Relaxed surfaces of BaCuSi (P63/mmc)

Miller indices refer to the conventional cell with roughly a = 4.2 Å, c = 9.8 Å. A slab's termination, or an adsorbate's site, needn't be the most stable one. Unless it was free, the lattice is the bulk crystal's, which may come from another functional.

A (0001) slab (4 Ba, 4 Cu and 4 Si atoms), relaxed in RPBE:
12
Lattice="4.2506 0 0 0 7.3622 0 0 0 25.8807" pbc="T T F"
Ba 0 0.019 8.318
Si 2.125 1.261 10.397
Cu 0 2.512 10.432
Cu 2.125 6.078 10.418
Si 0 4.91 10.507
Ba 0 0.03 12.948
Ba 2.125 3.651 12.933
Cu 2.125 1.169 15.449
Si 2.125 6.133 15.374
Si 0 2.42 15.484
Cu 0 4.965 15.463
Ba 2.125 3.662 17.562

A (0001) slab with Cl added as an adsorbate (8 Ba, 1 Cl, 8 Cu and 8 Si atoms), relaxed in RPBE with the first 14 atoms held:
25
Lattice="4.2506 7.3622 0 -4.2506 7.3622 0 0 0 25.8807" pbc="T T F"
Ba 0 0.019 7.068
Ba 0 7.382 7.068
Si -2.125 8.623 9.147
Si 2.125 8.623 9.147
Cu 0 2.512 9.182
Cu -2.125 6.078 9.168
Cu 2.125 6.078 9.168
Cu 0 9.875 9.182
Si 0 4.91 9.257
Si 0 12.272 9.257
Ba 0 0.03 11.698
Ba 0 7.392 11.698
Ba -2.125 11.013 11.683
Ba 2.125 11.013 11.683
Si -2.124 6.118 14.094
Si 2.123 6.118 14.092
Si 0 2.45 14.184
Cu 0 4.96 14.195
Cu -2.125 8.539 14.177
Cu 2.125 8.539 14.176
Si -0.001 9.794 14.244
Cu 0 12.321 14.237
Ba -2.059 3.673 16.484
Ba 2.058 3.676 16.483
Cl 0 3.701 18.69

A (0001) slab with Cl added as an adsorbate (8 Ba, 1 Cl, 8 Cu and 8 Si atoms), relaxed in RPBE with the first 14 atoms held:
25
Lattice="4.2506 7.3622 0 -4.2506 7.3622 0 0 0 25.8807" pbc="T T F"
Ba 0 0.019 7.068
Ba 0 7.382 7.068
Si -2.125 8.623 9.147
Si 2.125 8.623 9.147
Cu 0 2.512 9.182
Cu -2.125 6.078 9.168
Cu 2.125 6.078 9.168
Cu 0 9.875 9.182
Si 0 4.91 9.257
Si 0 12.272 9.257
Ba 0 0.03 11.698
Ba 0 7.392 11.698
Ba -2.125 11.013 11.683
Ba 2.125 11.013 11.683
Si -2.125 6.129 14.048
Si 2.125 6.107 14.134
Si 0.021 2.443 14.218
Cu 0.001 4.958 14.214
Cu -2.125 8.538 14.183
Cu 2.125 8.534 14.156
Si -0.021 9.805 14.218
Cu -0.001 12.32 14.214
Ba -2.125 11.013 16.464
Ba 2.125 11.028 16.504
Cl -2.125 3.694 19.311

A (0001) slab with OH added as an adsorbate (8 Ba, 8 Cu, 1 H, 1 O and 8 Si atoms), relaxed in RPBE with the first 14 atoms held:
26
Lattice="4.2506 7.3622 0 -4.2506 7.3622 0 0 0 25.8807" pbc="T T F"
Ba 0 0.019 7.068
Ba 0 7.382 7.068
Si -2.125 8.623 9.147
Si 2.125 8.623 9.147
Cu 0 2.512 9.182
Cu -2.125 6.078 9.168
Cu 2.125 6.078 9.168
Cu 0 9.875 9.182
Si 0 4.91 9.257
Si 0 12.272 9.257
Ba 0 0.03 11.698
Ba 0 7.392 11.698
Ba -2.125 11.013 11.683
Ba 2.125 11.013 11.683
Si -2.127 6.122 14.096
Si 2.125 6.122 14.097
Si -0.001 2.435 14.162
Cu -0.001 4.976 14.177
Cu -2.126 8.54 14.181
Cu 2.124 8.541 14.181
Si -0.001 9.786 14.265
Cu -0.001 12.326 14.262
Ba -1.996 3.683 16.492
Ba 1.993 3.683 16.492
O -0.002 3.755 18.125
H -0.003 3.842 19.09

A (0001) slab with OH added as an adsorbate (8 Ba, 8 Cu, 1 H, 1 O and 8 Si atoms), relaxed in RPBE with the first 14 atoms held:
26
Lattice="4.2506 7.3622 0 -4.2506 7.3622 0 0 0 25.8807" pbc="T T F"
Ba 0 0.019 7.068
Ba 0 7.382 7.068
Si -2.125 8.623 9.147
Si 2.125 8.623 9.147
Cu 0 2.512 9.182
Cu -2.125 6.078 9.168
Cu 2.125 6.078 9.168
Cu 0 9.875 9.182
Si 0 4.91 9.257
Si 0 12.272 9.257
Ba 0 0.03 11.698
Ba 0 7.392 11.698
Ba -2.125 11.013 11.683
Ba 2.125 11.013 11.683
Cu -1.945 8.298 14.219
Cu 1.945 8.298 14.219
Si 0 9.681 14.215
Cu 0 12.127 14.427
Si -2.281 6.041 14.545
Si 2.281 6.041 14.545
Cu 0 6.54 14.934
Si 0 0.238 15.031
Ba -2.254 10.603 16.27
Ba 2.254 10.603 16.27
O 0 1.055 16.699
H 0 0.378 17.401
